Relaxed structures from a DFT study of an O vacancy in a stack of amorphous Al2O3 between Mo(110) electrodes with 6.2 more O per nm²

They can include metastable forms and reference structures, such as a clean host or a free molecule. Learned potentials proposed many of the starting structures, and made any amorphous part.

A periodic cell (Al66Mo80O113), relaxed in r2SCAN:
259
Lattice="10.3305 0 0 -0.961 10.8722 0 -0.2995 -0.2662 28.168" pbc="T T T"
Mo 6.842 0.976 0.046
Mo 4.311 1.605 0.009
Mo 9.422 2.943 0.02
Mo 4.113 4.464 0.038
Mo 8.833 5.73 0.025
Mo 1.03 7.734 -0.001
Mo 6.588 3.761 0.08
Mo 1.094 5.193 0.059
Mo 3.666 7.173 0.098
Mo 0.83 10.563 0.098
Mo 3.416 9.882 0.173
Mo -0.408 9.515 2.131
Mo 7.313 10.126 2.136
Mo 2.95 0.686 2.228
Mo 0.315 1.351 2.235
Mo 7.984 1.967 2.206
Mo 5.348 2.654 2.249
Mo 2.715 3.379 2.163
Mo 0.049 4.033 2.245
Mo 7.733 4.726 2.188
Mo 2.473 6.087 2.194
Mo -0.176 6.828 2.201
Mo 7.502 7.463 2.176
Mo 4.885 8.097 2.204
Mo 2.218 8.823 2.236
Mo 4.662 10.787 2.244
Mo 5.109 5.405 2.263
Mo 9.435 0.33 4.413
Mo 4.172 1.681 4.445
Mo 9.195 3.064 4.441
Mo 3.921 4.406 4.44
Mo 1.271 5.11 4.434
Mo 6.329 6.438 4.418
Mo 3.671 7.142 4.445
Mo 1.03 7.817 4.408
Mo 8.707 8.496 4.428
Mo 0.79 10.515 4.433
Mo 6.839 1 4.463
Mo 1.518 2.371 4.451
Mo 6.571 3.701 4.457
Mo 8.952 5.77 4.452
Mo 6.077 9.172 4.457
Mo 3.454 9.841 4.458
Mo 2.716 3.374 6.637
Mo 5.096 5.402 6.626
Mo 7.511 7.512 6.622
Mo -0.411 9.532 6.598
Mo 2.989 0.654 6.704
Mo 0.311 1.355 6.657
Mo 8.01 1.989 6.706
Mo 5.399 2.671 6.669
Mo 0.056 4.064 6.696
Mo 7.736 4.748 6.663
Mo 2.466 6.09 6.651
Mo -0.189 6.799 6.683
Mo 4.895 8.11 6.707
Mo 2.255 8.813 6.693
Mo 7.277 10.194 6.747
Mo 4.685 10.804 6.776
Mo 8.871 5.886 8.747
Mo 4.196 1.633 8.835
Mo 3.978 4.278 8.825
Mo 1.352 5.096 8.843
Mo 6.214 6.232 8.794
Mo 1.021 7.925 8.78
Mo 9.648 0.376 8.879
Mo 1.577 2.331 8.882
Mo 9.236 3.234 8.876
Mo 6.655 3.602 8.892
Mo 8.873 8.612 8.862
Mo 6.098 8.875 8.947
Mo 0.893 10.506 8.871
Mo 3.619 7.124 9.045
Mo 3.57 9.716 8.963
Mo 6.862 1.076 9.116
O -0.323 4.838 10.057
O 7.425 7.553 10.058
O 2.628 1.107 10.194
O 2.334 3.843 10.216
O 4.596 5.732 10.239
O 1.747 6.667 10.241
O 7.01 10.456 10.198
O 5.018 0.387 10.26
O -0.035 2.131 10.279
O 4.548 8.536 10.526
O 6.562 4.326 10.921
Al 0.259 6.756 11.368
O 7.245 1.595 11.544
Al 3.706 0.464 11.596
Al 2.736 3.351 11.821
Al 5.295 5.235 11.819
Al 7.579 7.374 11.816
Al 8.127 0.119 11.921
Al -0.091 2.274 12.045
Al 7.32 3.221 12.045
O 8.936 6.322 12.04
O 3.996 2.161 12.146
O 0.455 8.361 12.161
O 9.847 0.564 12.316
O 5.911 6.874 12.307
O 8.02 9.022 12.346
Al 4.601 8.235 12.38
O 1.293 10.619 12.44
O 9.01 3.489 12.515
Al -0.393 9.939 12.536
O 3.653 4.714 12.605
O 3.679 10.025 12.626
O 0.877 5.643 12.654
O 3.046 7.444 12.734
O 1.391 2.869 12.876
Al 2.015 8.978 12.884
O 6.042 3.942 13.269
Al 9.559 5.053 13.294
Al 2.471 5.898 13.351
O 6.553 10.648 13.614
Al 4.681 2.752 13.663
O 5.037 8.675 14.138
Al 7.767 9.454 14.081
Al 4.762 10.536 14.085
O 5.594 1.447 14.313
O 8.115 5.544 14.321
O -0.826 9.738 14.339
O 1.723 8.782 14.599
Al 1.725 3.374 14.701
O 3.36 2.595 14.844
O 0.042 4.29 14.773
Al 6.746 4.504 14.848
O 2.255 5.209 14.98
O 7.375 8.09 15.061
O 7.967 3.218 15.319
O -0.196 7.07 15.42
Al 8.396 6.749 15.532
O 5.855 5.973 15.611
Al 5.596 7.816 15.619
Al 0.156 8.841 15.557
O 3.706 10.563 15.597
Al 4.655 1.547 15.948
Al 2.822 9.127 15.93
O 5.541 3.514 16.031
O 0.944 2.53 16.123
Al 0.79 5.685 16.062
Al 9.572 3.314 16.179
O 3.909 7.819 16.366
Al 7.069 2.761 16.777
O 1.384 9.346 16.91
O 9.242 9.154 17.042
O 6.34 9.272 17.048
O 6.149 1.261 17.101
O -0.476 4.826 17.147
Al 5.554 5.06 17.185
O 8.037 6.796 17.25
O 3.49 1.454 17.409
O 1.718 6.467 17.415
Al 1.751 1.848 17.51
O 8.679 2.242 17.463
O 7.143 4.375 17.701
Al 7.768 8.479 17.704
Al 3.566 6.79 17.773
O 3.867 4.908 17.912
Al 5.682 10.641 17.93
O 5.43 6.716 18.11
Al 0.184 9.789 18.074
O 0.895 0.581 18.248
Al 8.616 5.471 18.335
O 4.19 10.038 18.653
Al 4.114 0.609 18.839
O 1.81 3 18.888
Al 1.157 6.882 19.054
Al 8.272 2.158 19.163
O 2.921 7.699 19.248
Al 2.978 4.252 19.262
O 7.579 0.48 19.36
O -0.527 6.495 19.399
O 7.539 8.241 19.499
Al 6.267 6.892 19.633
O 0.24 8.792 19.575
O 2.055 10.486 19.81
O 9.457 3.252 19.882
O 7.53 5.694 19.876
O 5.076 1.372 20.036
O 2.058 5.574 20.03
O 6.999 3.013 20.068
Al 0.7 2.608 20.199
Al 3.315 9.209 20.173
Al 9.107 7.897 20.462
O 3.822 3.58 20.669
O 0.527 0.968 20.814
O 4.925 6.645 20.75
Al 0.56 10.324 20.796
Al 6.453 0.398 20.853
Al 5.452 2.866 21
Al 7.688 4.362 20.976
Al 3.154 6.594 21.011
O 4.653 9.713 21.271
O -1.038 9.566 21.459
O 2.597 8.134 21.677
O 1.231 3.416 21.752
Al 9.514 0.326 21.897
O 6.126 4.44 21.93
O 6.866 10.52 21.968
O 6.149 1.655 22.159
O 8.914 4.613 22.242
O 9.057 7.354 22.218
O 8.938 2.004 22.257
Al 2.929 3.772 22.257
O 1.422 10.386 22.334
O 3.453 5.484 22.424
Al 5.295 5.944 22.459
Al 5.791 9.211 22.578
Al -0.299 3.334 22.658
O 6.204 7.509 22.716
Al 7.482 1.939 23.22
O 3.577 2.361 23.155
Al -1.027 9.006 23.218
Al 8.93 6 23.314
Al 2.115 8.752 23.301
Al 3.095 0.638 23.441
O -0.126 0.069 23.537
O 0.469 8.498 23.948
O 3.034 10.112 24.107
O 0.155 2.949 24.294
O 0.026 5.728 24.309
O 5.139 5.849 24.337
O 7.31 3.248 24.36
O 7.58 6.044 24.407
O 7.959 8.884 24.399
O 5.48 9.162 24.368
O 7.415 0.795 24.543
O 2.512 7.327 24.538
Al 6.629 7.604 24.605
O 2.529 4.318 24.706
Al 0.462 1.218 24.783
O 2.22 1.265 24.86
Al 6.441 4.679 24.984
Al 3.457 5.893 25.007
Al 3.391 2.77 25.109
Al 0.742 7.212 25.201
Al 7.51 10.423 25.234
O 5.099 3.278 25.333
Al 0.784 4.399 25.297
Al 4.249 9.96 25.365
Al 6.39 2.012 25.507
O 9.855 0.398 26.011
O 5.251 0.722 26.102
O 1.285 5.902 26.415
O 6.645 7.627 26.498
O -0.32 8.008 26.487
O 4.092 5.735 26.709
O 4.081 8.837 26.706
O 0.386 3.396 26.769
O 6.946 4.867 26.751
O 3.016 2.668 26.912
O 6.721 10.31 26.876
O 7.346 2.26 26.985
Mo 8.402 7.859 27.892
Mo 5.914 6.223 27.966
Mo 5.775 8.813 28.047
Mo 9.365 0.209 28.082
Mo 1.369 2.13 28.15

A periodic cell (Al66Mo80O112), relaxed in HSE06:
258
Lattice="10.3305 0 0 -0.961 10.8722 0 -0.2995 -0.2662 28.168" pbc="T T T"
Mo 4.28 1.624 0.044
Mo 9.417 2.938 0.041
Mo 0.993 7.742 0.044
Mo 6.8 0.995 0.076
Mo 6.547 3.784 0.11
Mo 4.128 4.466 0.05
Mo 1.02 5.22 0.088
Mo 8.818 5.762 0.056
Mo 3.673 7.196 0.112
Mo 0.796 10.596 0.135
Mo 3.397 9.888 0.219
Mo 7.284 10.138 2.146
Mo 2.915 0.7 2.23
Mo 0.278 1.367 2.241
Mo 7.948 1.971 2.223
Mo 2.689 3.387 2.166
Mo 0.008 4.037 2.248
Mo 7.695 4.743 2.195
Mo 2.443 6.092 2.195
Mo -0.204 6.847 2.225
Mo 7.472 7.479 2.202
Mo 4.851 8.104 2.219
Mo 2.187 8.831 2.236
Mo -0.431 9.541 2.151
Mo 5.313 2.662 2.268
Mo 5.073 5.411 2.27
Mo 4.626 10.796 2.257
Mo 9.407 0.346 4.411
Mo 4.146 1.691 4.44
Mo 1.485 2.383 4.443
Mo 9.169 3.079 4.436
Mo 3.892 4.419 4.43
Mo 1.247 5.123 4.429
Mo 6.303 6.446 4.413
Mo 3.642 7.155 4.434
Mo 1.001 7.827 4.402
Mo 8.673 8.511 4.431
Mo 3.428 9.854 4.449
Mo 0.757 10.526 4.425
Mo 6.819 1.016 4.458
Mo 6.544 3.711 4.456
Mo 8.928 5.775 4.455
Mo 6.049 9.186 4.454
Mo 0.282 1.369 6.644
Mo 2.692 3.386 6.619
Mo 7.711 4.759 6.649
Mo 5.074 5.412 6.603
Mo 2.429 6.096 6.629
Mo 7.487 7.521 6.587
Mo -0.444 9.537 6.582
Mo 2.96 0.661 6.688
Mo 7.977 2 6.692
Mo 5.374 2.678 6.656
Mo 0.022 4.071 6.69
Mo -0.222 6.808 6.67
Mo 4.867 8.125 6.675
Mo 2.217 8.822 6.681
Mo 7.248 10.203 6.715
Mo 4.655 10.804 6.752
Mo 8.825 5.891 8.715
Mo 6.162 6.259 8.736
Mo 9.638 0.392 8.834
Mo 4.161 1.631 8.8
Mo 3.914 4.272 8.79
Mo 1.325 5.098 8.81
Mo 0.992 7.946 8.75
Mo 8.844 8.65 8.822
Mo 0.862 10.535 8.835
Mo 1.562 2.352 8.862
Mo 9.214 3.284 8.861
Mo 6.623 3.606 8.87
Mo 6.068 8.862 8.895
Mo 3.552 9.721 8.916
Mo 3.593 7.137 8.986
Mo 6.83 1.098 9.077
O -0.326 4.906 10.047
O 7.446 7.502 9.986
O 2.611 1.119 10.146
O 6.989 10.458 10.121
O 4.992 0.376 10.205
O -0.054 2.157 10.24
O 2.306 3.854 10.191
O 4.578 5.736 10.153
O 1.733 6.665 10.171
O 4.517 8.529 10.461
O 6.489 4.26 10.926
Al 0.221 6.655 11.297
Al 3.683 0.42 11.531
O 7.22 1.568 11.508
Al 5.247 5.234 11.726
Al 8.115 0.096 11.849
Al 2.714 3.322 11.784
Al 7.575 7.333 11.751
Al -0.094 2.245 12.014
Al 7.308 3.189 12.03
O 8.91 6.278 12.047
O 3.956 2.111 12.11
O 0.429 8.284 12.089
O 9.836 0.529 12.242
O 5.898 6.841 12.214
Al 4.584 8.195 12.301
O 8.004 9 12.25
O 1.27 10.55 12.333
Al -0.42 9.875 12.419
O 9.001 3.446 12.506
O 3.66 4.687 12.551
O 0.868 5.585 12.612
O 3.659 9.991 12.594
O 3.03 7.404 12.664
Al 1.986 8.922 12.787
O 1.39 2.838 12.865
O 6.084 3.813 13.328
Al 9.566 5.001 13.293
Al 2.459 5.87 13.301
Al 4.673 2.686 13.591
O 6.533 10.613 13.551
O 5.058 8.586 14.036
Al 7.76 9.411 13.989
Al 4.762 10.453 14.04
O -0.836 9.708 14.241
O 8.154 5.467 14.348
O 5.419 1.332 14.363
O 1.726 8.785 14.515
Al 1.732 3.399 14.71
O 3.412 2.735 14.844
O 0.066 4.251 14.781
Al 6.806 4.42 14.886
O 7.409 8.021 14.934
O 2.245 5.252 14.953
O 8.031 3.161 15.415
O -0.177 7.072 15.412
Al 8.414 6.718 15.518
Al 5.628 7.749 15.532
Al 0.136 8.847 15.47
O 5.927 5.929 15.621
O 3.972 10.257 15.71
Al 2.809 8.962 15.87
Al 4.728 1.877 16.01
O 5.61 3.506 16.129
Al 0.833 5.725 16.086
O 1.022 2.544 16.179
Al 9.644 3.323 16.246
O 3.916 7.677 16.317
O 1.363 9.295 16.811
Al 7.183 2.748 16.908
O 6.235 9.102 16.861
O 6.246 1.239 16.973
O 9.191 9.224 16.994
O -0.42 4.872 17.158
Al 5.64 5.104 17.229
O 8.075 6.838 17.237
Al 5.025 10.347 17.208
O 3.607 1.532 17.425
O 1.773 6.5 17.452
Al 1.852 1.855 17.565
O 8.78 2.288 17.616
O 7.227 4.43 17.708
Al 7.715 8.517 17.655
Al 3.618 6.781 17.825
O 3.942 4.908 17.931
Al 0.193 9.75 18.005
O 5.467 6.727 18.159
O 1.089 0.531 18.299
Al 8.669 5.535 18.353
Al 4.358 0.502 18.772
O 1.842 3.047 18.904
Al 1.216 6.943 19.083
Al 8.444 2.238 19.336
Al 3.062 4.241 19.272
O 3.004 7.763 19.31
O -0.471 6.56 19.409
O 7.553 8.299 19.455
O 0.359 8.817 19.532
Al 6.312 6.936 19.67
O 2.253 10.508 19.847
O 5.371 1.281 19.944
O 7.598 5.771 19.903
O 7.066 3.127 20.012
O 9.542 3.448 19.999
O 2.154 5.591 20.018
O 8.245 0.683 20.101
Al 0.776 2.749 20.269
Al 9.136 7.977 20.441
Al 3.227 9.161 20.468
O 3.898 3.485 20.658
Al 0.608 10.447 20.723
O 0.641 1.103 20.829
O 4.99 6.645 20.804
Al 6.646 0.377 20.945
Al 5.575 2.834 20.943
Al 7.772 4.422 20.994
Al 3.232 6.545 21.054
O -1.01 9.648 21.336
O 4.723 9.69 21.261
Al 9.397 0.406 21.651
O 1.287 3.51 21.82
O 2.635 8.052 21.794
O 6.197 4.444 21.935
O 6.196 1.677 22.167
O 9.032 7.456 22.218
O 6.862 10.457 22.218
O 8.942 2.082 22.321
Al 3.01 3.722 22.255
O 8.954 4.704 22.299
O 1.493 10.347 22.285
O 3.519 5.421 22.431
Al 5.347 5.909 22.517
Al -0.281 3.395 22.691
Al 5.763 9.197 22.687
O 6.156 7.508 22.833
O 3.564 2.333 23.212
Al -1.047 9.145 23.176
Al 7.491 1.983 23.277
Al 8.933 6.101 23.345
O -0.105 0.127 23.406
Al 2.085 8.729 23.381
Al 3.048 0.615 23.47
O 0.425 8.537 23.975
O 3.008 10.102 24.16
O 0.151 2.992 24.329
O 7.276 3.276 24.43
O -0.001 5.787 24.382
O 5.117 5.797 24.381
O 7.971 8.922 24.422
O 7.578 6.075 24.452
O 5.491 9.198 24.487
O 7.336 0.837 24.597
O 2.476 7.323 24.593
Al 0.398 1.216 24.72
Al 6.672 7.641 24.675
O 2.503 4.342 24.792
O 2.164 1.254 24.873
Al 6.436 4.702 25.046
Al 3.339 2.767 25.145
Al 3.447 5.891 25.058
Al 7.403 10.424 25.242
Al 0.756 4.43 25.338
Al 0.693 7.259 25.262
O 5.049 3.265 25.392
Al 4.211 9.97 25.443
Al 6.346 2.032 25.56
O 9.775 0.415 25.958
O 5.222 0.721 26.203
O 1.254 5.961 26.503
O 6.648 7.653 26.562
O -0.357 8.056 26.555
O 0.349 3.439 26.817
O 6.94 4.891 26.814
O 4.095 5.753 26.756
O 4.046 8.819 26.764
O 6.693 10.329 26.93
O 7.303 2.283 27.041
O 2.969 2.67 26.955
Mo 8.383 7.881 27.947
Mo 9.335 0.268 28.049
Mo 5.903 6.252 28.009
Mo 5.755 8.832 28.087
Mo 1.337 2.148 28.164

A periodic cell (Al66Mo80O112), relaxed in HSE06:
258
Lattice="10.3305 0 0 -0.961 10.8722 0 -0.2995 -0.2662 28.168" pbc="T T T"
Mo 1.621 2.433 0.043
Mo 6.516 3.798 0.032
Mo 0.975 7.772 0.04
Mo 4.26 1.664 0.134
Mo 9.405 2.934 0.056
Mo 1.041 5.259 0.137
Mo 8.812 5.82 0.065
Mo 3.457 9.896 0.107
Mo 0.833 10.603 0.148
Mo 6.905 1.131 0.151
Mo 3.609 7.222 0.218
Mo 2.958 0.696 2.222
Mo 7.947 2 2.234
Mo 2.696 3.413 2.188
Mo 7.698 4.782 2.21
Mo 2.44 6.116 2.232
Mo 7.464 7.507 2.201
Mo 4.843 8.15 2.22
Mo -0.433 9.557 2.157
Mo 7.275 10.158 2.16
Mo 0.303 1.383 2.272
Mo 5.328 2.712 2.266
Mo 0.006 4.062 2.265
Mo 5.075 5.412 2.257
Mo -0.211 6.87 2.257
Mo 2.159 8.852 2.295
Mo 4.624 10.803 2.268
Mo 9.416 0.363 4.421
Mo 3.907 4.431 4.438
Mo 6.301 6.479 4.423
Mo 1.009 7.844 4.414
Mo 6.823 1.039 4.473
Mo 4.156 1.701 4.473
Mo 1.504 2.394 4.451
Mo 9.183 3.107 4.462
Mo 6.553 3.728 4.466
Mo 1.248 5.145 4.465
Mo 8.928 5.798 4.477
Mo 3.653 7.157 4.46
Mo 8.676 8.538 4.45
Mo 6.057 9.203 4.467
Mo 3.439 9.864 4.466
Mo 0.76 10.545 4.463
Mo 2.7 3.399 6.647
Mo 5.078 5.416 6.629
Mo 2.437 6.109 6.647
Mo 7.492 7.544 6.609
Mo -0.444 9.557 6.606
Mo 2.978 0.664 6.705
Mo 0.296 1.404 6.658
Mo 7.989 2.014 6.701
Mo 5.384 2.679 6.681
Mo 0.031 4.091 6.702
Mo 7.713 4.792 6.675
Mo -0.235 6.841 6.715
Mo 4.87 8.124 6.696
Mo 2.213 8.82 6.714
Mo 7.244 10.228 6.722
Mo 4.665 10.792 6.779
Mo 8.816 5.938 8.736
Mo 9.692 0.476 8.844
Mo 4.204 1.625 8.839
Mo 3.908 4.264 8.836
Mo 1.34 5.117 8.837
Mo 6.125 6.233 8.779
Mo 0.981 7.978 8.782
Mo 0.885 10.551 8.846
Mo 1.588 2.366 8.881
Mo 9.222 3.324 8.88
Mo 6.634 3.578 8.899
Mo 6.031 8.792 8.919
Mo 8.73 8.779 8.878
Mo 3.552 9.708 8.946
Mo 3.571 7.109 9.037
Mo 6.848 1.14 9.132
O 7.491 7.403 10.002
O -0.307 4.97 10.084
O 7.192 10.287 10.085
O 5.011 0.352 10.236
O 2.635 1.113 10.17
O -0.047 2.162 10.245
O 2.307 3.851 10.23
O 4.591 5.699 10.211
O 1.72 6.665 10.195
O 4.517 8.49 10.492
O 6.5 4.195 10.924
Al 0.229 6.537 11.347
O 7.303 1.466 11.405
Al 3.703 0.375 11.575
Al 8.179 -0.028 11.825
Al 2.725 3.257 11.813
Al 5.275 5.157 11.803
Al 7.593 7.246 11.776
Al -0.086 2.175 12.026
Al 7.303 3.086 12.021
O 3.985 2.067 12.146
O 8.918 6.193 12.1
O 0.441 8.202 12.083
O 9.881 0.447 12.218
O 5.912 6.797 12.26
O 8.025 8.903 12.284
O 1.293 10.465 12.342
Al 4.601 8.153 12.375
Al -0.397 9.791 12.444
O 8.989 3.357 12.519
O 3.664 4.612 12.608
O 3.684 9.916 12.594
O 0.878 5.501 12.672
O 3.062 7.316 12.703
Al 2.003 8.832 12.798
O 1.395 2.744 12.871
O 6.076 3.826 13.287
Al 9.558 4.905 13.348
Al 2.468 5.786 13.371
O 6.558 10.527 13.507
Al 4.684 2.668 13.655
Al 7.755 9.321 14.024
Al 4.768 10.453 14.048
O 5.051 8.585 14.142
O 5.611 1.359 14.267
O -0.833 9.626 14.252
O 8.149 5.4 14.39
O 1.726 8.646 14.517
Al 1.732 3.235 14.761
O 0.072 4.092 14.794
O 3.384 2.514 14.852
Al 6.776 4.356 14.9
O 2.24 5.119 15.007
O 7.408 7.987 15.065
O 8.012 3.104 15.427
O -0.201 6.975 15.433
Al 0.151 8.739 15.449
O 3.685 10.49 15.538
Al 8.384 6.616 15.601
O 5.913 5.894 15.658
Al 5.617 7.752 15.663
Al 2.823 9.037 15.845
Al 4.707 1.478 15.951
O 5.575 3.427 16.064
Al 0.81 5.623 16.108
O 0.988 2.35 16.24
Al 9.624 3.207 16.261
O 3.893 7.742 16.364
O 1.345 9.313 16.768
Al 7.133 2.675 16.898
O 6.231 1.158 16.994
O 6.273 9.107 17.036
O 9.187 9.156 17.011
O -0.425 4.761 17.154
Al 5.584 4.981 17.22
O 8.093 6.689 17.328
O 1.726 6.45 17.449
O 3.523 1.382 17.454
O 8.783 2.179 17.59
Al 1.799 1.722 17.675
Al 7.752 8.383 17.696
O 7.125 4.267 17.801
Al 3.579 6.72 17.788
O 3.864 4.839 17.908
Al 5.566 10.51 17.909
Al 0.199 9.606 17.997
O 5.42 6.644 18.138
Al 8.684 5.284 18.496
O 1.207 0.34 18.644
Al 4.314 0.401 18.759
O 1.687 2.995 18.931
Al 1.145 6.855 19.082
Al 2.976 4.166 19.241
O 7.547 0.331 19.277
Al 8.461 1.937 19.305
O 2.989 7.607 19.312
O -0.518 6.459 19.483
O 7.561 8.219 19.5
O 0.35 8.653 19.474
Al 6.27 6.866 19.648
O 9.276 3.841 19.717
O 2.293 10.274 19.798
O 7.476 5.675 19.924
O 5.095 1.337 19.99
O 2.051 5.493 20.028
Al 0.43 3.039 20.175
O 9.926 1.447 20.323
O 7.163 2.758 20.26
Al 9.158 7.932 20.412
Al 3.329 9.02 20.368
Al 0.625 10.561 20.422
O 3.816 3.519 20.649
Al 6.477 0.381 20.775
O 4.93 6.632 20.795
Al 7.763 4.3 20.934
Al 5.474 2.792 21.018
Al 3.167 6.489 21.005
O 4.763 9.619 21.175
O -0.867 9.777 21.278
Al 9.499 0.47 21.818
O 2.085 0.617 21.797
O 1.112 3.478 21.792
O 2.585 8.042 21.752
O 6.127 4.375 21.866
O 6.921 10.545 21.922
O 6.054 1.524 22.197
Al 2.899 3.746 22.201
O 9.058 7.523 22.212
O 8.884 4.693 22.308
O 3.44 5.435 22.434
O 8.904 2.091 22.484
Al 5.325 5.88 22.463
Al 5.891 9.195 22.503
O 6.234 7.479 22.739
Al -0.354 3.431 22.832
Al 2.992 0.829 23.233
O 3.633 2.536 23.241
Al -0.995 9.146 23.153
Al 7.358 1.939 23.253
Al 8.915 6.122 23.315
Al 2.192 8.503 23.423
O -0.096 0.116 23.453
O 2.844 10.126 23.716
O 0.493 8.536 23.918
O 5.373 9.246 24.216
O 7.044 3.298 24.338
O 0.012 5.766 24.335
O 5.125 5.827 24.346
O 7.921 8.997 24.348
O 0.148 3.003 24.425
O 7.593 6.127 24.468
O 7.359 0.848 24.637
O 2.496 7.256 24.648
Al 6.622 7.694 24.596
Al 0.458 1.229 24.752
O 2.189 1.266 24.773
O 2.557 4.288 24.92
Al 4.137 10.27 24.992
Al 6.443 4.795 25.113
Al 3.483 5.821 25.089
Al 3.51 2.632 25.197
O 4.824 1.14 25.302
Al 0.668 7.233 25.265
Al 7.477 10.489 25.285
Al 0.811 4.426 25.393
Al 6.285 2.137 25.532
O 5.111 3.556 25.843
O 9.872 0.407 25.996
O 1.184 5.95 26.504
O 6.588 7.74 26.488
O -0.383 8.059 26.513
O 4.143 9.479 26.547
O 4.068 5.886 26.794
O 0.328 3.464 26.892
O 7.034 4.991 26.862
O 7.31 2.307 26.973
O 2.947 2.615 26.997
O 6.753 10.411 26.96
Mo 8.387 7.905 27.928
Mo 5.877 6.378 28.002
Mo 5.674 8.926 28.013
Mo 9.371 0.276 28.089
Mo 3.842 4.232 28.149
